Relaxed structures from a DFT study of the intrinsic stacking fault on (111) in a random zinc-blende Al0.25In0.75As alloy

They can include metastable forms and reference structures, such as a clean host or a free molecule. Learned potentials proposed many of the starting structures, and made any amorphous part.

The alloy (18 Al, 72 As and 54 In atoms), relaxed in r2SCAN:
144
Lattice="12.7205 -7.3442 0 0 14.6884 0 0 -2.4481 20.7943" pbc="T T T"
In 2.059 1.234 0.343
Al 10.65 -6.126 0.42
In 4.217 -2.421 0.374
In 6.36 1.223 0.431
Al 0.001 4.838 0.393
In 4.181 4.904 0.435
Al 12.691 4.958 0.396
In 2.064 8.577 0.439
In 8.56 -2.521 0.459
In 10.597 1.218 0.492
In 8.511 4.931 0.49
In 6.428 8.564 0.514
As 10.506 -6.079 2.901
As 0.019 4.908 2.868
As 12.685 4.924 2.872
As 4.266 -2.437 2.999
As 2.149 1.28 2.989
As 8.497 -2.61 3.093
As 6.475 1.27 3.065
As 10.442 1.261 3.133
As 8.363 4.829 3.131
As 4.349 4.998 3.077
As 2.11 8.593 3.051
As 6.508 8.476 3.172
In 12.669 -4.883 3.846
In 2.099 -1.208 3.839
In 10.552 6.135 3.83
Al 8.528 -4.945 3.882
In 10.612 -1.271 3.937
In 6.404 -1.223 3.903
In 4.308 2.5 3.916
Al 8.44 2.481 3.936
In 12.662 2.47 3.889
In 2.117 6.118 3.914
Al 6.396 6.101 3.935
In 4.301 9.773 3.891
As 8.637 -4.853 6.366
As 8.381 2.496 6.422
As 6.374 6.013 6.42
As 12.62 -4.84 6.495
As 2.092 -1.213 6.471
As 6.367 -1.213 6.521
As 12.689 2.293 6.527
As 4.331 2.535 6.549
As 10.633 6.103 6.455
As 4.243 9.786 6.511
As 10.712 -1.325 6.597
As 2.006 6.156 6.553
In 6.436 -3.708 7.299
In 8.534 0.009 7.339
Al 6.387 3.688 7.307
In 4.249 7.3 7.346
In 8.496 7.36 7.311
In 12.702 -7.306 7.414
Al 10.611 -3.703 7.365
In 4.221 0.035 7.39
Al 12.699 -0.046 7.354
In 10.583 3.644 7.358
In 2.095 3.661 7.387
In 2.069 11.002 7.387
As 6.423 3.711 9.786
As 0 7.3 9.819
As 10.579 -3.857 9.863
As 6.325 -3.664 9.918
As 8.484 0.004 9.968
As 4.083 0.074 10.024
As 2.111 3.489 10.015
As 10.731 3.773 9.997
As 4.268 7.351 9.98
As 8.61 7.443 9.955
As 1.979 11.113 10.017
As 12.706 -7.335 10.067
Al 10.648 -6.162 10.837
In 8.491 -2.502 10.817
In 12.687 -2.521 10.752
In 4.199 -2.424 10.846
In 6.315 1.263 10.79
In 10.643 1.26 10.803
In 4.246 4.843 10.785
In 8.526 4.958 10.81
Al 12.717 4.987 10.843
In 2.085 8.593 10.801
Al 2.034 1.17 10.866
In 6.422 8.591 10.891
As 0.033 12.378 13.331
As 10.625 -6.269 13.36
As 12.665 -2.47 13.391
As 1.986 1.12 13.352
As 6.318 1.251 13.431
As 10.592 1.274 13.434
As 4.217 4.893 13.42
As 2.117 8.605 13.439
As 4.364 -2.527 13.478
As 8.377 -2.534 13.467
As 8.469 5.061 13.454
As 6.509 8.646 13.544
Al 12.702 -7.367 14.259
In 10.56 -3.775 14.269
Al 6.366 -3.684 14.327
In 4.181 -0.027 14.324
In 8.46 -0.019 14.283
In 12.71 -0.01 14.311
In 2.078 3.602 14.276
In 6.378 3.721 14.32
In 10.633 3.778 14.282
In 4.287 7.381 14.287
Al 8.536 7.393 14.262
In 2.116 11.085 14.337
As 8.515 7.377 16.748
As 6.193 -3.584 16.812
As 0.115 -0.084 16.799
As 10.576 -3.726 16.898
As 8.487 0.02 16.918
As 2.121 3.488 16.925
As 6.407 3.68 16.94
As 10.773 3.762 16.925
As 0.012 7.302 16.936
As 4.203 7.35 16.918
As 4.101 -0.048 16.983
As 2.096 11.172 16.998
In 8.419 -2.477 17.738
Al 4.189 -2.408 17.73
Al 2.072 1.158 17.744
In 6.373 8.602 17.706
In 10.685 -6.201 17.756
In 6.301 1.194 17.764
In 10.631 1.268 17.805
In 0.007 4.815 17.802
In 4.222 4.865 17.775
In 8.565 4.94 17.765
In 2.092 8.65 17.79
Al 0.033 12.3 17.785
As 4.228 -2.414 20.206
As 2.002 1.276 20.24
As 12.605 4.853 20.299
As 6.382 8.563 20.343
As 10.74 -6.232 20.411
As 12.688 -2.604 20.436
As 8.489 -2.492 20.365
As 6.363 1.258 20.379
As 10.699 1.272 20.44
As 4.252 4.941 20.397
As 8.622 4.978 20.405
As 1.976 8.644 20.415

The alloy (18 Al, 72 As and 54 In atoms), relaxed in r2SCAN:
144
Lattice="12.7205 -7.3442 0 0 14.6884 0 2.1201 1.224 20.7945" pbc="T T T"
In 2.054 1.225 0.34
Al 12.717 -2.508 0.386
In 6.359 1.228 0.427
In 4.187 4.907 0.433
Al 12.69 4.952 0.403
In 2.074 8.58 0.437
Al 10.646 8.56 0.422
In 4.21 12.26 0.38
In 8.559 -2.518 0.458
In 10.595 1.222 0.486
In 8.514 4.932 0.495
In 6.431 8.565 0.518
As 12.733 -2.445 2.859
As 12.684 4.916 2.88
As 10.5 8.602 2.905
As 2.144 1.27 2.985
As 4.257 12.244 3.005
As 8.494 -2.613 3.092
As 6.472 1.268 3.06
As 10.438 1.264 3.126
As 8.365 4.829 3.135
As 4.349 4.999 3.075
As 2.118 8.597 3.051
As 6.508 8.474 3.177
In 12.665 -4.892 3.841
In 10.556 6.132 3.845
In 10.611 -1.267 3.921
In 6.398 -1.228 3.895
In 4.303 2.498 3.901
Al 8.436 2.482 3.931
In 12.662 2.46 3.894
In 2.109 6.119 3.894
Al 6.398 6.099 3.936
Al 8.525 9.743 3.892
In 4.308 9.772 3.913
In 2.093 13.477 3.853
As 8.377 2.506 6.415
As 6.382 6.015 6.421
As 8.637 9.841 6.378
As 12.619 -4.843 6.489
As 6.364 -1.21 6.512
As 12.692 2.289 6.536
As 4.324 2.545 6.531
As 10.647 6.104 6.474
As 1.994 6.171 6.531
As 4.262 9.791 6.536
As 2.095 13.48 6.486
As 10.714 -1.312 6.575
Al 10.618 -3.683 7.343
In 8.533 0.015 7.307
Al 6.376 3.688 7.303
In 4.242 7.288 7.326
In 8.507 7.359 7.322
In 6.451 11 7.341
Al 12.692 -0.051 7.371
In 4.228 0.051 7.383
In 10.583 3.636 7.361
In 2.087 3.678 7.352
In 2.074 10.999 7.389
In 12.712 7.389 7.45
As 10.594 -3.817 9.833
As 12.701 -0.068 9.848
As 6.401 3.701 9.785
As 8.482 0.008 9.928
As 4.096 0.098 10.015
As 2.102 3.51 9.971
As 10.725 3.746 10
As 4.248 7.317 9.953
As 8.622 7.434 9.968
As 1.979 11.101 10.018
As 6.352 11.053 9.972
As 12.718 7.367 10.115
In 8.543 -2.462 10.85
In 12.702 -2.542 10.819
In 10.618 1.235 10.834
In 6.34 1.257 10.804
In 4.228 4.822 10.806
In 8.511 4.931 10.793
Al 12.706 4.971 10.834
In 2.081 8.569 10.785
In 6.395 8.571 10.826
Al 10.646 8.592 10.809
In 4.186 12.292 10.833
Al 2.068 1.222 10.859
As 2.153 1.355 13.34
As 12.695 4.947 13.311
As 10.597 8.745 13.306
As 6.484 1.158 13.449
As 8.421 4.906 13.431
As 2.073 8.529 13.419
As 12.741 -2.608 13.489
As 8.642 -2.372 13.512
As 10.501 1.142 13.477
As 4.118 4.78 13.453
As 6.327 8.574 13.452
As 4.248 12.282 13.464
In 12.729 7.439 14.232
Al 10.639 -3.652 14.267
In 12.677 -0.094 14.304
Al 8.482 -0.011 14.307
In 4.244 0.075 14.338
Al 2.106 3.626 14.307
In 10.586 3.665 14.264
In 4.204 7.272 14.323
In 8.524 7.399 14.258
In 2.088 11.017 14.271
In 6.424 11.064 14.297
In 6.311 3.626 14.373
As 10.616 -3.66 16.751
As 8.31 0.084 16.799
As 2.238 3.579 16.834
As 12.694 -0.052 16.927
As 10.617 3.696 16.901
As 8.537 7.354 16.892
As 12.882 7.432 16.886
As 2.119 10.983 16.906
As 6.323 11.026 16.924
As 4.218 0.16 16.999
As 6.233 3.619 17.021
As 4.242 7.164 16.962
In 8.488 -2.413 17.713
In 10.531 1.202 17.733
Al 6.313 1.255 17.742
In 12.791 -2.539 17.752
Al 2.145 1.27 17.783
Al 4.197 4.827 17.765
In 8.438 4.879 17.754
In 12.751 4.95 17.799
In 2.124 8.505 17.81
In 6.362 8.537 17.767
In 10.681 8.597 17.768
In 4.202 12.322 17.776
As 6.348 1.25 20.215
As 8.501 -2.45 20.348
As 4.125 4.946 20.254
As 14.717 8.516 20.298
As 12.855 -2.562 20.409
As 10.606 1.184 20.361
As 8.49 4.936 20.371
As 12.82 4.947 20.435
As 2.091 8.419 20.442
As 6.382 8.614 20.391
As 10.741 8.647 20.406
As 4.091 12.314 20.405

The alloy (18 Al, 72 As and 54 In atoms), relaxed in r2SCAN:
144
Lattice="12.7205 -7.3442 0 0 14.6884 0 -2.1201 1.224 20.7944" pbc="T T T"
In 2.061 1.23 0.347
Al 10.651 -6.129 0.417
In 4.211 -2.421 0.377
In 6.352 1.225 0.426
Al 0.002 4.839 0.388
In 4.184 4.911 0.437
In 2.066 8.582 0.437
Al -0.03 12.297 0.404
In 8.556 -2.524 0.454
In 10.592 1.22 0.49
In 8.512 4.928 0.493
In 6.431 8.567 0.514
As 0.019 4.904 2.862
As 10.508 8.604 2.9
As -0.034 12.26 2.879
As 4.265 -2.44 3.002
As 2.154 1.271 2.99
As 8.499 -2.616 3.086
As 6.473 1.27 3.061
As 10.444 1.265 3.131
As 8.368 4.825 3.136
As 4.354 4.998 3.078
As 2.117 8.592 3.051
As 6.509 8.472 3.172
In -0.047 2.455 3.839
In 10.556 6.135 3.839
In 2.096 13.474 3.847
In 10.612 -1.266 3.923
In 6.409 -1.225 3.89
In 4.307 2.501 3.914
Al 8.439 2.476 3.938
In 2.117 6.115 3.905
Al 6.401 6.098 3.938
Al 8.526 9.739 3.881
In -0.052 9.808 3.898
In 4.306 9.773 3.9
As 8.629 -4.85 6.364
As 8.376 2.495 6.426
As 6.377 6.012 6.424
As 6.369 -1.207 6.506
As -0.099 2.503 6.489
As 4.32 2.542 6.546
As 10.637 6.111 6.467
As 2 6.159 6.543
As -0.022 9.641 6.538
As 4.25 9.791 6.522
As 2.085 13.476 6.479
As 10.706 -1.309 6.579
In 6.439 -3.69 7.312
Al 10.611 -3.686 7.323
In 10.583 3.642 7.349
Al 6.378 3.683 7.31
In 4.245 7.296 7.333
In 8.498 7.364 7.322
In -0.015 0.045 7.441
In 4.224 0.036 7.365
In 8.528 0.009 7.35
In 2.085 3.669 7.392
Al -0.023 7.296 7.352
In 2.081 11.006 7.409
As 10.584 -3.834 9.804
As 6.411 3.694 9.791
As -0.002 7.279 9.819
As 6.338 -3.636 9.937
As 8.479 -0.009 9.984
As 4.092 0.072 9.991
As 2.101 3.499 10.024
As 10.735 3.757 9.984
As 4.263 7.339 9.961
As 8.618 7.442 9.971
As 2 11.113 10.045
As -0.002 0.018 10.104
Al 10.654 -6.101 10.8
In 8.529 -2.516 10.849
In 6.306 1.246 10.812
In 10.645 1.244 10.798
In -0.054 4.81 10.78
In 4.242 4.84 10.796
In 8.523 4.939 10.784
In 2.082 8.574 10.791
In 6.407 8.6 10.849
Al -0.009 12.32 10.84
In 4.214 -2.397 10.889
Al 2.076 1.179 10.869
As 10.633 -5.971 13.298
As -0.002 12.288 13.319
As 2.236 1.14 13.35
As 10.573 1.196 13.426
As -0.148 4.8 13.433
As 4.203 4.894 13.435
As 8.445 4.944 13.419
As 2.079 8.566 13.426
As 8.518 -2.613 13.513
As 4.389 -2.371 13.54
As 6.249 1.154 13.464
As 6.361 8.73 13.484
Al 10.594 -3.719 14.323
Al 6.401 -3.633 14.305
In 8.438 -0.082 14.277
Al 4.225 -0.002 14.292
In 0.001 0.067 14.279
In 2.058 3.614 14.303
In 6.337 3.649 14.322
In 10.598 3.685 14.264
In -0.031 7.277 14.337
In 4.253 7.38 14.291
In 8.528 7.444 14.28
In 2.147 11.068 14.261
As 10.72 -3.769 16.845
As 6.376 -3.639 16.781
As 4.063 0.096 16.785
As 8.452 -0.042 16.908
As 10.618 3.643 16.899
As 6.371 3.695 16.946
As 4.28 7.349 16.919
As 8.656 7.437 16.924
As 2.068 11.028 16.895
As -0.021 0.153 16.954
As 1.985 3.613 16.969
As 0.001 7.161 16.971
In 4.228 -2.402 17.7
In 6.287 1.193 17.742
Al 2.064 1.259 17.72
Al 10.643 -6.077 17.792
In 8.558 -2.523 17.758
In 10.602 1.165 17.803
Al -0.037 4.82 17.759
In 4.173 4.869 17.761
In 8.525 4.945 17.803
In 2.11 8.547 17.775
In 6.436 8.601 17.765
In -0.033 12.331 17.78
As 2.104 1.253 20.198
As 4.253 -2.449 20.338
As -0.112 4.945 20.251
As 10.489 8.517 20.305
As 8.619 -2.559 20.412
As 10.566 1.075 20.436
As 6.361 1.179 20.368
As 4.241 4.933 20.376
As 8.581 4.944 20.438
As 2.135 8.62 20.396
As 6.501 8.645 20.405
As -0.147 12.319 20.407

The alloy (18 Al, 72 As and 54 In atoms), relaxed in r2SCAN:
144
Lattice="12.7205 -7.3442 0 0 14.6884 0 2.1201 1.224 20.7948" pbc="T T T"
In 2.038 1.229 0.349
In 8.541 -2.529 0.448
Al 12.722 -2.502 0.403
In 6.352 1.224 0.423
In 4.21 4.918 0.438
Al 12.69 4.952 0.391
In 2.083 8.584 0.402
Al 10.636 8.558 0.419
In 4.195 12.268 0.4
In 10.606 1.223 0.508
In 8.521 4.936 0.487
In 6.435 8.558 0.529
As 12.734 -2.438 2.875
As 12.688 4.916 2.869
As 10.498 8.602 2.902
As 2.138 1.274 2.995
As 2.12 8.596 3.022
As 4.255 12.253 3.021
As 8.488 -2.614 3.088
As 6.471 1.269 3.057
As 10.449 1.265 3.142
As 8.369 4.828 3.129
As 4.359 5.004 3.079
As 6.511 8.471 3.183
In 12.659 -4.888 3.849
In 10.559 6.131 3.836
In 10.604 -1.269 3.93
In 6.401 -1.222 3.904
In 4.302 2.5 3.901
Al 8.439 2.479 3.927
In 12.677 2.464 3.892
In 2.118 6.125 3.894
Al 6.406 6.098 3.944
Al 8.525 9.743 3.892
In 4.302 9.77 3.897
In 2.085 13.48 3.86
As 8.38 2.493 6.412
As 6.384 6.01 6.428
As 8.63 9.838 6.377
As 12.608 -4.841 6.499
As 6.358 -1.208 6.523
As 12.7 2.292 6.531
As 4.321 2.54 6.531
As 10.64 6.104 6.463
As 2.003 6.169 6.531
As 4.247 9.785 6.517
As 2.078 13.479 6.492
As 10.706 -1.313 6.587
In 8.526 0.01 7.338
In 10.585 3.637 7.345
Al 6.383 3.676 7.294
In 4.251 7.293 7.334
In 8.508 7.359 7.327
In 6.434 10.99 7.317
Al 10.604 -3.685 7.354
In 4.212 0.046 7.384
Al 12.699 -0.049 7.356
In 2.086 3.675 7.356
In 2.079 11.001 7.402
In 12.695 7.389 7.456
As 10.572 -3.818 9.846
As 12.723 -0.056 9.827
As 6.423 3.68 9.771
As 6.33 11.032 9.942
As 8.481 0.006 9.968
As 4.072 0.091 10.017
As 2.108 3.516 9.979
As 10.736 3.755 9.981
As 4.274 7.332 9.964
As 8.632 7.433 9.977
As 2.001 11.107 10.034
As 12.7 7.368 10.12
In 8.493 -2.484 10.847
In 12.688 -2.529 10.774
In 6.309 1.242 10.806
In 10.643 1.249 10.801
In 4.258 4.824 10.76
In 8.522 4.927 10.783
Al 12.718 4.969 10.826
In 2.098 8.573 10.789
Al 10.642 8.596 10.841
Al 2.041 1.219 10.855
In 6.424 8.574 10.856
In 4.207 12.293 10.856
As 1.994 1.324 13.326
As 12.726 4.921 13.29
As 10.592 8.745 13.349
As 12.698 -2.581 13.422
As 6.314 1.096 13.448
As 10.612 1.172 13.425
As 4.283 4.839 13.385
As 8.478 4.875 13.412
As 2.157 8.545 13.417
As 8.353 -2.508 13.504
As 6.504 8.626 13.488
As 4.334 12.336 13.491
Al 12.7 -4.91 14.234
In 10.609 6.21 14.207
In 2.106 13.547 14.247
In 10.572 -1.307 14.303
Al 6.367 -1.221 14.308
In 8.447 2.391 14.298
In 12.735 2.467 14.272
In 2.128 6.049 14.27
In 6.36 6.128 14.324
In 4.294 9.827 14.303
Al 8.519 9.824 14.261
In 4.191 2.4 14.375
As 12.86 -4.98 16.74
As 8.511 9.781 16.742
As 6.362 -1.068 16.803
As 10.664 -1.269 16.928
As 8.339 2.368 16.935
As 12.724 2.473 16.907
As 2.247 6.031 16.911
As 10.568 6.112 16.852
As 4.226 9.844 16.934
As 2.101 13.645 16.89
As 6.205 6.041 16.957
As 4.205 2.444 17.054
In 8.452 -2.445 17.715
Al 6.296 1.24 17.736
In 8.423 4.872 17.743
In 6.38 8.563 17.735
In 10.665 8.591 17.724
In 4.229 12.353 17.736
In 12.81 -2.542 17.773
In 10.57 1.217 17.765
Al 2.114 1.257 17.771
Al 4.214 4.846 17.797
In 12.739 4.956 17.792
In 2.119 8.517 17.799
As 6.328 1.253 20.22
As 4.141 4.96 20.288
As 14.701 8.515 20.297
As 12.858 -2.56 20.431
As 8.465 -2.464 20.358
As 10.617 1.187 20.393
As 8.501 4.932 20.367
As 12.822 4.94 20.434
As 2.089 8.416 20.439
As 6.401 8.62 20.37
As 10.736 8.65 20.378
As 4.095 12.326 20.378

The alloy (18 Al, 72 As and 54 In atoms), relaxed in r2SCAN:
144
Lattice="12.7205 -7.3442 0 0 14.6884 0 -2.1201 1.224 20.7939" pbc="T T T"
Al 10.65 -6.124 0.41
In 4.195 -2.404 0.382
In 2.033 1.237 0.364
In 6.346 1.219 0.414
Al 0.001 4.837 0.38
In 4.193 4.901 0.446
In 2.073 8.579 0.431
Al -0.029 12.304 0.396
In 8.545 -2.517 0.476
In 10.598 1.218 0.494
In 8.523 4.925 0.489
In 6.433 8.563 0.517
As 0.017 4.904 2.858
As 10.505 8.609 2.895
As -0.034 12.268 2.874
As 4.255 -2.433 3.009
As 2.138 1.275 3.005
As 2.116 8.596 3.044
As 8.49 -2.608 3.107
As 6.471 1.266 3.052
As 10.443 1.266 3.133
As 8.367 4.826 3.131
As 4.354 4.998 3.085
As 6.509 8.471 3.175
In 10.555 6.137 3.832
In 10.614 -1.266 3.926
In 6.395 -1.22 3.91
In -0.059 2.462 3.853
In 4.307 2.496 3.908
Al 8.436 2.477 3.93
In 2.115 6.119 3.899
Al 6.403 6.098 3.942
Al 8.526 9.741 3.884
In -0.052 9.812 3.889
In 4.305 9.775 3.896
In 2.09 13.479 3.863
As 8.634 -4.852 6.368
As 8.381 2.493 6.416
As 6.387 6.008 6.428
As 6.356 -1.204 6.528
As -0.102 2.504 6.501
As 4.328 2.538 6.539
As 10.643 6.103 6.458
As 2.009 6.164 6.537
As -0.018 9.634 6.529
As 4.252 9.788 6.517
As 2.086 13.478 6.497
As 10.715 -1.313 6.582
In 6.439 -3.696 7.312
Al 10.609 -3.686 7.34
In 8.532 0.007 7.333
In 10.589 3.636 7.342
Al 6.384 3.677 7.307
In 4.255 7.296 7.334
In 8.511 7.36 7.32
In -0.023 0.042 7.448
In 4.212 0.05 7.406
In 2.095 3.673 7.369
Al -0.016 7.293 7.357
In 2.079 10.999 7.403
As 10.57 -3.823 9.828
As 6.412 3.682 9.788
As 0.004 7.281 9.827
As 6.326 -3.647 9.936
As 8.482 -0.002 9.962
As 4.061 0.102 10.042
As 2.111 3.514 9.994
As 10.736 3.75 9.977
As 4.274 7.342 9.965
As 8.632 7.435 9.968
As 1.99 11.105 10.036
As -0.03 0.018 10.111
Al 10.643 -6.091 10.829
In 8.5 -2.494 10.839
In 6.319 1.236 10.815
In 10.644 1.241 10.792
In -0.038 4.803 10.766
In 4.252 4.841 10.786
In 8.526 4.929 10.769
In 2.094 8.572 10.794
In 6.431 8.585 10.846
Al -0.011 12.313 10.835
In 4.196 -2.395 10.851
Al 2.013 1.219 10.874
As 10.598 -5.935 13.335
As 1.943 1.317 13.35
As -0.002 12.271 13.302
As 10.624 1.161 13.415
As -0.034 4.747 13.411
As 4.274 4.867 13.417
As 8.502 4.881 13.395
As 2.156 8.546 13.424
As 8.378 -2.529 13.493
As 4.33 -2.358 13.483
As 6.343 1.079 13.459
As 6.528 8.639 13.476
In 10.608 6.239 14.22
Al 8.547 -4.876 14.282
Al 6.389 -1.265 14.28
In 10.58 -1.312 14.306
In 2.106 -1.152 14.267
Al -0.062 2.448 14.305
In 4.182 2.381 14.284
In 8.478 2.404 14.286
In 2.082 6.052 14.287
In 6.395 6.142 14.299
In 0.009 9.814 14.277
In 4.311 9.816 14.283
As 8.636 -4.973 16.776
As 6.428 -1.269 16.764
As 10.728 -1.301 16.932
As 2.106 -1.063 16.916
As -0.032 2.448 16.869
As 4.091 2.356 16.922
As 8.479 2.459 16.918
As 1.963 6.037 16.932
As 6.319 6.099 16.923
As 10.592 6.305 16.871
As 4.255 9.782 16.908
As -0.013 9.861 16.913
Al 10.63 -6.077 17.743
In 4.245 -2.406 17.729
In 6.322 1.182 17.733
Al 2.028 1.271 17.718
In 8.548 -2.516 17.755
In 10.61 1.187 17.801
Al -0.024 4.822 17.751
In 4.162 4.853 17.756
In 8.513 4.949 17.79
In 2.1 8.546 17.769
In 6.444 8.585 17.762
In -0.032 12.348 17.772
As 2.07 1.275 20.206
As -0.103 4.946 20.254
As 10.478 8.519 20.276
As 8.602 -2.55 20.415
As 4.241 -2.444 20.369
As 10.57 1.073 20.438
As 6.369 1.179 20.367
As 4.251 4.93 20.376
As 8.591 4.939 20.434
As 2.142 8.609 20.398
As 6.507 8.644 20.407
As -0.15 12.318 20.405

The alloy (18 Al, 72 As and 54 In atoms), relaxed in r2SCAN:
144
Lattice="12.7205 -7.3442 0 0 14.6884 0 0 -2.4481 20.7949" pbc="T T T"
In 2.047 1.253 0.347
Al 10.646 -6.115 0.414
Al 12.717 -2.496 0.401
In 4.204 -2.404 0.378
In 6.358 1.225 0.43
In 4.193 4.903 0.431
Al 12.692 4.947 0.415
In 2.067 8.566 0.42
In 8.554 -2.508 0.47
In 10.596 1.205 0.471
In 8.513 4.915 0.491
In 6.435 8.561 0.529
As 10.503 -6.072 2.899
As 0.016 4.909 2.872
As 12.685 4.916 2.886
As 4.255 -2.432 3.005
As 2.142 1.283 2.993
As 2.113 8.588 3.035
As 8.495 -2.606 3.103
As 6.474 1.267 3.062
As 10.442 1.257 3.115
As 8.364 4.822 3.132
As 4.357 4.996 3.074
As 6.509 8.472 3.184
In 10.551 6.14 3.827
Al 8.525 -4.943 3.89
In 12.664 -4.881 3.854
In 10.612 -1.264 3.937
In 2.09 -1.202 3.853
In 6.398 -1.223 3.906
In 4.306 2.5 3.909
Al 8.442 2.474 3.93
In 12.664 2.456 3.885
In 2.122 6.117 3.903
Al 6.402 6.096 3.943
In 4.299 9.774 3.887
As 8.631 -4.845 6.375
As 8.382 2.495 6.415
As 6.383 6.01 6.43
As 12.615 -4.833 6.503
As 2.083 -1.201 6.486
As 6.359 -1.202 6.524
As 12.697 2.289 6.523
As 4.325 2.545 6.54
As 10.636 6.111 6.454
As 2.008 6.164 6.54
As 4.25 9.79 6.509
As 10.712 -1.31 6.593
In 6.433 -3.693 7.315
In 8.53 0.012 7.34
In 10.589 3.642 7.336
Al 6.385 3.677 7.307
In 4.252 7.299 7.336
In 8.504 7.364 7.323
In 12.693 -7.296 7.44
Al 10.606 -3.684 7.355
Al 12.706 -0.049 7.36
In 4.215 0.051 7.39
In 2.092 3.674 7.38
In 2.077 11.003 7.38
As 10.569 -3.826 9.847
As 6.419 3.674 9.789
As 0.012 7.281 9.831
As 6.323 -3.65 9.939
As 8.488 -0.002 9.97
As 4.074 0.094 10.022
As 2.108 3.504 10.006
As 10.74 3.753 9.97
As 4.27 7.334 9.967
As 8.622 7.434 9.972
As 1.993 11.101 10.01
As 12.691 -7.326 10.102
Al 10.637 -6.103 10.838
In 8.492 -2.492 10.848
In 12.683 -2.536 10.779
In 4.187 -2.397 10.839
In 6.321 1.229 10.822
In 10.654 1.247 10.791
In 4.256 4.83 10.781
In 8.53 4.928 10.768
In 2.099 8.581 10.798
Al 0.002 12.315 10.809
Al 2.028 1.194 10.862
In 6.417 8.583 10.854
As 10.589 -5.961 13.348
As 1.969 1.274 13.336
As 0.024 12.274 13.271
As 12.687 -2.585 13.427
As 10.633 1.177 13.413
As 4.278 4.861 13.411
As 8.507 4.882 13.394
As 2.156 8.57 13.429
As 8.357 -2.518 13.504
As 4.304 -2.352 13.469
As 6.337 1.076 13.468
As 6.499 8.646 13.485
Al 12.688 -4.919 14.23
In 10.64 6.195 14.226
Al 8.528 -4.875 14.269
Al 6.345 -1.268 14.294
In 10.564 -1.294 14.303
In 2.096 -1.175 14.342
In 4.176 2.38 14.293
In 8.477 2.403 14.28
In 2.101 6.073 14.273
In 6.398 6.14 14.289
In 0.011 9.844 14.28
In 4.296 9.846 14.324
As 0.122 2.358 16.731
As 8.557 -4.942 16.753
As 6.224 -1.308 16.785
As 10.603 -1.213 16.929
As 4.079 2.359 16.935
As 8.442 2.429 16.911
As 12.711 2.641 16.917
As 6.373 6.11 16.912
As 10.75 6.056 16.88
As 2.1 6.168 16.911
As 2.089 -1.214 17.029
As 4.235 9.947 16.964
In 10.695 -6.15 17.746
In 8.428 -2.48 17.701
Al 4.193 -2.391 17.724
Al 2.066 1.187 17.743
In 6.288 1.163 17.726
In 6.383 8.606 17.743
In 10.629 1.276 17.804
In 0.005 4.808 17.754
In 4.219 4.869 17.769
In 8.548 4.907 17.784
In 2.086 8.657 17.782
Al 0.022 12.281 17.813
As 4.215 -2.391 20.21
As 1.998 1.301 20.247
As 8.478 -2.491 20.341
As 12.598 4.84 20.326
As 10.734 -6.207 20.409
As 12.688 -2.613 20.403
As 6.367 1.249 20.353
As 10.707 1.264 20.445
As 4.268 4.94 20.396
As 8.624 4.965 20.425
As 1.973 8.64 20.415
As 6.373 8.568 20.38
